Relaxed structures from a DFT study of atomic H adsorbed on bare α-Al2O3(0001)

They can include metastable forms and reference structures, such as a clean host or a free molecule. Learned potentials proposed many of the starting structures, and made any amorphous part.

A slab (Al56HO84, net moment 1 μB), relaxed in r2SCAN+rVV10 with the first 35 atoms held:
141
Lattice="12.5758 0 0 -6.2879 10.891 0 0 0 24" pbc="T T F"
Al 0.001 0 5
Al 8.085 1.556 5
Al 3.594 3.112 5
Al -0.897 4.668 5
Al 7.187 6.224 5
Al 2.696 7.78 5
Al -1.796 9.335 5
O 11.002 0.59 5.137
O 1.299 1.069 5.137
O 3.871 1.453 5.137
O 6.511 2.146 5.137
O 9.383 2.625 5.137
O -0.621 3.009 5.137
O 2.019 3.702 5.137
O 4.892 4.181 5.137
O 7.464 4.565 5.137
O -2.472 5.258 5.137
O 0.401 5.737 5.137
O 2.972 6.121 5.137
O 5.612 6.814 5.137
O -4.091 7.293 5.137
O -1.519 7.677 5.137
O 1.121 8.369 5.137
O 3.994 8.848 5.137
O 6.565 9.233 5.137
O -3.37 9.925 5.137
O -0.498 10.404 5.137
O 2.074 10.789 5.137
Al 5.391 1.038 6.002
Al 0.899 2.594 6.002
Al 8.984 4.149 6.002
Al 4.492 5.705 6.002
Al 0.001 7.261 6.002
Al -4.49 8.817 6.002
Al 3.594 10.373 6.002
Al 2.691 0.521 6.28
Al 10.783 2.075 6.286
Al 6.292 3.634 6.284
Al 1.795 5.188 6.285
Al -2.695 6.739 6.283
Al 5.39 8.299 6.284
Al 0.902 9.851 6.284
O 4.281 0.059 7.287
O 6.792 0.566 7.288
O 9.599 0.933 7.278
O -0.209 1.619 7.278
O 2.311 2.117 7.283
O 5.098 2.488 7.284
O 7.858 3.163 7.295
O 10.375 3.675 7.274
O 0.618 4.048 7.283
O 3.376 4.737 7.278
O 5.891 5.227 7.28
O 8.689 5.597 7.28
O -1.113 6.291 7.281
O 1.402 6.792 7.281
O 4.204 7.158 7.282
O 6.971 7.837 7.28
O -3.091 8.333 7.275
O -0.287 8.726 7.292
O 2.482 9.4 7.28
O 4.999 9.895 7.28
O -4.776 10.264 7.274
Al 0.006 0.001 8.174
Al 8.105 1.545 8.187
Al 3.586 3.131 8.166
Al -0.901 4.667 8.174
Al 7.183 6.217 8.178
Al 2.697 7.785 8.18
Al -1.807 9.319 8.178
Al 5.388 1.04 8.529
Al 0.89 2.602 8.621
Al 8.982 4.15 8.591
Al 4.489 5.718 8.59
Al 0.008 7.261 8.593
Al -4.503 8.8 8.576
Al 3.609 10.374 8.59
O -0.638 3.235 9.438
O -3.193 9.794 9.45
O 8.386 0.109 9.47
O 11.192 0.485 9.469
O 1.137 0.964 9.451
O 3.888 1.646 9.503
O 6.626 2.006 9.535
O 9.186 2.528 9.481
O 2.218 3.568 9.491
O 4.706 4.093 9.467
O 7.466 4.77 9.481
O -2.304 5.153 9.475
O 0.221 5.646 9.474
O 2.98 6.328 9.485
O 5.789 6.706 9.479
O 8.302 7.195 9.477
O -1.502 7.902 9.479
O 1.3 8.267 9.483
O 3.817 8.755 9.477
O 6.587 9.443 9.479
O -0.683 10.367 9.53
Al 2.676 0.469 10.375
Al 10.819 2.088 10.48
Al 6.282 3.65 10.502
Al 1.78 5.168 10.503
Al -2.69 6.739 10.476
Al 5.398 8.316 10.476
Al 0.934 9.852 10.502
Al 3.589 3.159 10.74
Al 0.014 0.051 10.767
Al 8.121 1.556 10.785
Al -0.878 4.655 10.752
Al 7.188 6.231 10.759
Al 2.703 7.773 10.76
Al -1.796 9.337 10.784
Al 5.429 1.041 11.321
O 4.068 0.022 11.576
O 6.993 0.44 11.612
O 9.639 1.142 11.63
O -0.352 1.581 11.574
O 5.083 2.691 11.6
O 7.691 3.089 11.622
O -2.015 3.568 11.624
O 0.631 4.212 11.584
O 3.199 4.649 11.637
O 6.063 5.128 11.632
O 8.706 5.814 11.626
O -1.293 6.192 11.613
O 1.577 6.674 11.632
O 4.225 7.376 11.629
O 6.789 7.755 11.626
O -2.923 8.236 11.626
O -0.271 8.917 11.628
O 2.325 9.302 11.631
O 5.193 9.803 11.624
O -4.744 10.493 11.607
O 2.419 2.036 11.711
Al 8.989 4.158 11.784
Al 4.493 5.721 11.802
Al 0.003 7.258 11.795
Al -4.497 8.828 11.775
Al 3.617 10.376 11.807
H 2.875 1.602 12.449
Al 0.734 2.672 12.391
